Relaxed structures: Pbcn Rh2O3(100) on Cm ScAl3N4(010) [wurtzite (11-20)]

2 cells of Rh2O3(100) on 1 of ScAl3N4(010), with [001] along [001]; the film is strained by +3.9% and −2.3% in the plane and −0.3% along its normal. The learned potential PET-MAD placed the film on the substrate, for up to three pairs of terminations. DFT then relaxed up to 6 Å on each side of the interface, with the rest of the substrate held and the rest of the film rigid, and the same atoms of each slab alone.

The interface (36 Al, 48 N, 84 O, 56 Rh and 12 Sc atoms), relaxed in r2SCAN+rVV10:
236
Lattice="5.592 0 0 0.0003 10.1111 0 0 0 57.6" pbc="T T F"
Sc 2.716 4.989 7.185
N 4.553 9.406 7.266
N 4.642 4.471 7.469
N 2.779 6.927 7.546
Al 3.014 0.13 7.636
N 2.858 1.934 7.552
Al 4.407 7.66 7.67
Al 4.484 2.709 7.763
N 1.727 4.414 8.88
Sc 0.026 10.06 8.861
Al 1.829 2.548 9.007
Al 5.574 5.096 8.959
N 0.002 7.06 9.014
Al 1.869 7.601 9.002
N 2.005 9.515 9
N 0.006 2.033 9.057
Sc 2.772 5.04 10.538
N 4.581 9.48 10.538
Al 2.841 0.035 10.606
N 2.82 2.008 10.611
Al 4.686 2.615 10.648
N 4.776 4.523 10.603
N 2.784 7.117 10.626
Al 4.636 7.603 10.632
N 0.002 2.079 12.192
Al 1.863 2.544 12.192
N 1.758 4.414 12.192
Al 0.037 5.108 12.192
N 0.039 7.068 12.192
Al 1.907 7.681 12.192
N 1.998 9.583 12.192
Sc 0.002 10.11 12.192
Al 2.833 0.052 13.793
N 2.835 2.012 13.793
Al 4.702 2.625 13.793
N 4.794 4.527 13.793
Sc 2.797 5.054 13.793
N 2.798 7.134 13.793
Al 4.659 7.6 13.793
N 4.554 9.47 13.793
N 0.002 2.079 15.393
Al 1.863 2.544 15.393
N 1.758 4.414 15.393
Al 0.037 5.108 15.393
N 0.039 7.068 15.393
Al 1.907 7.681 15.393
N 1.998 9.583 15.393
Sc 0.002 10.11 15.393
Al 2.833 0.052 16.994
N 2.835 2.012 16.994
Al 4.702 2.625 16.994
N 4.794 4.527 16.994
Sc 2.797 5.054 16.994
N 2.798 7.134 16.994
Al 4.659 7.6 16.994
N 4.554 9.47 16.994
N 0.002 2.079 18.595
Al 1.863 2.544 18.595
N 1.758 4.414 18.595
Al 0.037 5.108 18.595
N 0.039 7.068 18.595
Al 1.907 7.681 18.595
N 1.998 9.583 18.595
Sc 0.002 10.11 18.595
Al 2.837 0.047 20.203
N 2.826 2.013 20.196
Al 4.694 2.622 20.176
N 4.786 4.525 20.195
Sc 2.79 5.043 20.218
N 2.801 7.12 20.18
Al 4.657 7.603 20.175
N 4.568 9.477 20.213
Sc 0.015 -0.001 21.828
N 5.581 2.069 21.75
Al 1.838 2.542 21.782
Al 0.034 5.102 21.797
N 0.035 7.061 21.753
Al 1.898 7.656 21.769
N 2.009 9.562 21.808
N 1.768 4.416 21.85
Al 4.659 2.598 23.336
N 2.821 7.055 23.339
Al 4.625 7.627 23.309
Al 2.854 0.033 23.416
N 2.811 1.992 23.384
N 4.792 4.497 23.402
N 4.583 9.486 23.45
Sc 2.801 4.988 23.497
N 0.072 7.096 24.743
N 5.579 1.948 24.765
Al 1.865 7.598 24.846
Al 1.738 2.484 24.878
Al 0.03 5.173 24.943
N 2.035 9.428 24.953
N 1.716 4.328 25.103
Sc 0.004 9.968 25.144
O 4.601 5.463 26.475
O 1.835 6.67 26.524
O 1.78 1.591 26.553
O 4.472 0.506 26.702
Rh 5.449 2.246 26.879
Rh 2.632 4.823 26.88
Rh 5.493 7.284 26.852
Rh 2.621 9.898 26.898
O 3.82 3.252 27.581
O 3.841 8.307 27.575
O 0.998 8.905 27.588
O 1.063 3.846 27.651
Rh 5.071 4.813 28.423
Rh 2.295 7.352 28.429
Rh 2.268 2.297 28.453
Rh 5.034 9.876 28.475
O 3.057 0.475 28.814
O 0.24 1.606 28.829
O 3.115 5.545 28.78
O 0.261 6.65 28.799
O 3.081 3.018 30.184
O 0.275 4.117 30.187
O 3.081 8.07 30.181
O 0.288 9.155 30.202
Rh 5.047 2.302 30.534
Rh 2.258 4.833 30.518
Rh 5.052 7.348 30.528
Rh 2.249 9.882 30.53
O 3.815 0.75 31.298
O 1.02 1.323 31.304
O 3.817 5.804 31.296
O 1.024 6.377 31.298
Rh 2.594 2.304 32.057
Rh 5.378 4.826 32.062
Rh 2.594 7.359 32.057
Rh 5.378 9.882 32.062
O 4.551 3.013 32.373
O 1.771 4.118 32.373
O 4.551 8.068 32.373
O 1.771 9.174 32.373
O 4.553 0.488 33.814
O 1.771 1.59 33.811
O 4.553 5.543 33.814
O 1.771 6.646 33.811
Rh 5.382 2.3 34.125
Rh 2.596 4.832 34.127
Rh 5.382 7.356 34.125
Rh 2.596 9.887 34.127
O 3.82 3.283 34.902
O 1.016 3.854 34.893
O 3.82 8.338 34.902
O 1.016 8.91 34.893
Rh 2.243 2.301 35.669
Rh 5.046 4.836 35.673
Rh 2.243 7.357 35.669
Rh 5.046 9.891 35.673
O 3.064 0.485 35.987
O 0.285 1.593 35.985
O 3.064 5.541 35.987
O 0.285 6.649 35.985
O 3.065 3.014 37.422
O 0.281 4.119 37.423
O 3.065 8.07 37.422
O 0.281 9.175 37.423
Rh 5.047 2.306 37.735
Rh 2.241 4.828 37.739
Rh 5.047 7.362 37.735
Rh 2.241 9.884 37.739
O 3.818 0.752 38.507
O 1.015 1.327 38.515
O 3.818 5.807 38.507
O 1.016 6.383 38.515
Rh 2.594 2.304 39.281
Rh 5.378 4.826 39.285
Rh 2.594 7.359 39.281
Rh 5.378 9.882 39.285
O 4.551 3.013 39.596
O 1.771 4.118 39.596
O 4.551 8.068 39.596
O 1.771 9.174 39.596
O 4.553 0.488 41.037
O 1.771 1.59 41.034
O 4.553 5.543 41.037
O 1.771 6.646 41.034
Rh 5.382 2.3 41.348
Rh 2.596 4.832 41.35
Rh 5.382 7.356 41.348
Rh 2.596 9.887 41.35
O 3.82 3.283 42.125
O 1.016 3.854 42.116
O 3.82 8.338 42.125
O 1.016 8.91 42.116
Rh 2.243 2.301 42.892
Rh 5.046 4.836 42.896
Rh 2.243 7.357 42.892
Rh 5.046 9.891 42.896
O 3.064 0.485 43.21
O 0.285 1.593 43.208
O 3.064 5.541 43.21
O 0.285 6.649 43.208
O 3.065 3.014 44.645
O 0.281 4.119 44.646
O 3.065 8.07 44.645
O 0.281 9.175 44.646
Rh 5.047 2.306 44.958
Rh 2.241 4.828 44.963
Rh 5.047 7.362 44.958
Rh 2.241 9.884 44.963
O 3.819 0.753 45.73
O 1.022 1.327 45.735
O 3.819 5.808 45.73
O 1.022 6.382 45.735
Rh 2.603 2.307 46.499
Rh 5.395 4.825 46.502
Rh 2.603 7.363 46.499
Rh 5.395 9.88 46.502
O 4.552 3.023 46.82
O 1.755 4.108 46.822
O 4.553 8.079 46.82
O 1.756 9.163 46.822
O 4.597 0.494 48.25
O 4.597 5.55 48.25
O 1.801 1.582 48.251
O 1.801 6.638 48.251
Rh 5.399 2.325 48.602
Rh 2.603 4.808 48.603
Rh 5.399 7.381 48.602
Rh 2.604 9.863 48.603
O 3.817 3.275 49.424
O 1.021 3.859 49.423
O 3.817 8.33 49.424
O 1.021 8.914 49.423
Rh 2.205 2.229 50.08
Rh 5 4.903 50.08
Rh 2.205 7.285 50.08
Rh 5 9.958 50.08
O 3.128 0.494 50.408
O 0.33 1.583 50.408
O 3.128 5.55 50.408
O 0.33 6.639 50.408

The strained slab of Pbcn Rh2O3(100) alone (84 O and 56 Rh atoms), relaxed in r2SCAN+rVV10:
140
Lattice="5.592 0 0 0.0003 10.1111 0 0 0 38.4" pbc="T T F"
O 4.513 0.498 7.324
O 1.717 1.565 7.322
O 4.514 5.553 7.324
O 1.717 6.621 7.322
Rh 5.447 2.224 7.66
Rh 2.651 4.895 7.659
Rh 5.447 7.279 7.66
Rh 2.651 9.951 7.659
O 3.834 3.272 8.321
O 1.038 3.847 8.322
O 3.834 8.327 8.321
O 1.038 8.903 8.322
Rh 2.249 2.318 9.123
Rh 5.044 4.801 9.124
Rh 2.249 7.373 9.123
Rh 5.045 9.856 9.124
O 3.043 0.486 9.481
O 0.249 1.577 9.482
O 3.043 5.541 9.481
O 0.249 6.633 9.482
O 3.084 3.025 10.891
O 0.285 4.094 10.896
O 3.084 8.081 10.891
O 0.286 9.149 10.896
Rh 5.039 2.3 11.215
Rh 2.24 4.818 11.216
Rh 5.039 7.355 11.215
Rh 2.24 9.873 11.216
O 3.815 0.742 11.979
O 1.019 1.319 11.984
O 3.815 5.797 11.979
O 1.019 6.374 11.984
Rh 2.599 2.297 12.748
Rh 2.6 7.352 12.748
Rh 5.383 4.819 12.752
Rh 5.383 9.875 12.752
O 4.557 3.006 13.063
O 1.777 4.112 13.064
O 4.557 8.062 13.063
O 1.777 9.167 13.064
O 4.558 0.481 14.504
O 1.776 1.583 14.502
O 4.558 5.537 14.504
O 1.776 6.639 14.502
Rh 5.388 2.293 14.815
Rh 2.601 4.825 14.817
Rh 5.388 7.349 14.815
Rh 2.601 9.881 14.817
O 3.825 3.276 15.592
O 1.022 3.848 15.583
O 3.826 8.332 15.592
O 1.022 8.903 15.583
Rh 2.249 2.294 16.359
Rh 5.052 4.829 16.363
Rh 2.249 7.35 16.359
Rh 5.052 9.885 16.363
O 3.07 0.479 16.677
O 0.29 1.587 16.675
O 3.07 5.534 16.677
O 0.291 6.642 16.675
O 3.07 3.007 18.112
O 0.286 4.112 18.113
O 3.071 8.063 18.112
O 0.287 9.168 18.113
Rh 5.052 2.3 18.425
Rh 2.246 4.821 18.43
Rh 5.052 7.355 18.425
Rh 2.246 9.877 18.43
O 3.823 0.745 19.197
O 1.021 1.32 19.206
O 3.824 5.801 19.197
O 1.021 6.376 19.206
Rh 2.599 2.297 19.971
Rh 5.383 4.819 19.976
Rh 2.6 7.352 19.971
Rh 5.383 9.875 19.976
O 4.557 3.006 20.286
O 1.777 4.112 20.287
O 4.557 8.062 20.286
O 1.777 9.167 20.287
O 4.558 0.481 21.727
O 1.776 1.583 21.725
O 4.558 5.537 21.727
O 1.776 6.639 21.725
Rh 5.388 2.293 22.038
Rh 2.601 4.825 22.04
Rh 5.388 7.349 22.038
Rh 2.601 9.881 22.04
O 3.825 3.276 22.815
O 1.022 3.848 22.806
O 3.826 8.332 22.815
O 1.022 8.903 22.806
Rh 2.249 2.294 23.582
Rh 5.052 4.829 23.587
Rh 2.249 7.35 23.582
Rh 5.052 9.885 23.587
O 3.07 0.479 23.9
O 0.29 1.587 23.898
O 3.07 5.534 23.9
O 0.291 6.642 23.898
O 3.07 3.007 25.335
O 0.286 4.112 25.337
O 3.071 8.063 25.335
O 0.287 9.168 25.337
Rh 5.052 2.3 25.648
Rh 5.052 7.355 25.648
Rh 2.246 4.821 25.653
Rh 2.246 9.877 25.653
O 3.825 0.746 26.42
O 1.027 1.32 26.425
O 3.825 5.802 26.42
O 1.027 6.376 26.425
Rh 2.608 2.3 27.189
Rh 5.4 4.818 27.192
Rh 2.608 7.356 27.189
Rh 5.401 9.874 27.192
O 4.558 3.016 27.51
O 1.761 4.101 27.512
O 4.558 8.072 27.51
O 1.761 9.157 27.512
O 4.602 0.487 28.94
O 1.807 1.575 28.941
O 4.602 5.543 28.94
O 1.807 6.631 28.941
Rh 5.404 2.318 29.292
Rh 2.609 4.801 29.293
Rh 5.405 7.374 29.292
Rh 2.609 9.857 29.293
O 3.823 3.268 30.114
O 1.026 3.852 30.114
O 3.823 8.323 30.114
O 1.026 8.908 30.114
Rh 2.21 2.222 30.77
Rh 5.005 4.896 30.771
Rh 2.21 7.278 30.77
Rh 5.005 9.952 30.771
O 3.133 0.488 31.099
O 0.335 1.576 31.098
O 3.133 5.543 31.099
O 0.335 6.632 31.098
